Relaxed crystal structures

MnAs3 (Im-3), relaxed in r2SCAN:
{"group": "Im-3", "cell": {"a": 8.726}, "sites": [["Mn", "8c", 0.25, 0.25, 0.25], ["As", "24g", 0, 0.1407, 0.3538]]}

Sr2MnAs2 (Cmc21), relaxed in r2SCAN:
{"group": "Cmc2_1", "cell": {"a": 4.4, "b": 16.496, "c": 7.7}, "sites": [["Sr", "4a", 0, 0.2938, 0.54], ["Sr", "4a", 0, 0.4641, 0.2071], ["Mn", "4a", 0, 0.0925, 0.351], ["As", "4a", 0, 0.0598, 0.0056], ["As", "4a", 0, 0.3339, 0.9289]]}

MnAs (P63/mmc), relaxed in OFR2:
{"group": "P6_3/mmc", "cell": {"a": 3.667, "c": 5.438}, "sites": [["Mn", "2a", 0, 0, 0], ["As", "2c", "1/3", "2/3", 0.25]]}

MnRuAs4 (P2/m), relaxed in r2SCAN:
{"group": "P2/m", "cell": {"a": 5.41, "b": 3.076, "c": 6.221, "beta": 90.07}, "sites": [["Mn", "1a", 0, 0, 0], ["Ru", "1h", 0.5, 0.5, 0.5], ["As", "2m", 0.1737, 0, 0.629], ["As", "2n", 0.3271, 0.5, 0.1327]]}

MnRuAs4 (P21212), relaxed in r2SCAN:
{"group": "P2_12_12", "cell": {"a": 5.36, "b": 6.236, "c": 6.248}, "sites": [["Mn", "2a", 0, 0, 0.1309], ["Ru", "2a", 0, 0, 0.619], ["As", "4c", 0.1792, 0.3768, 0.1218], ["As", "4c", 0.1711, 0.3654, 0.6209]]}
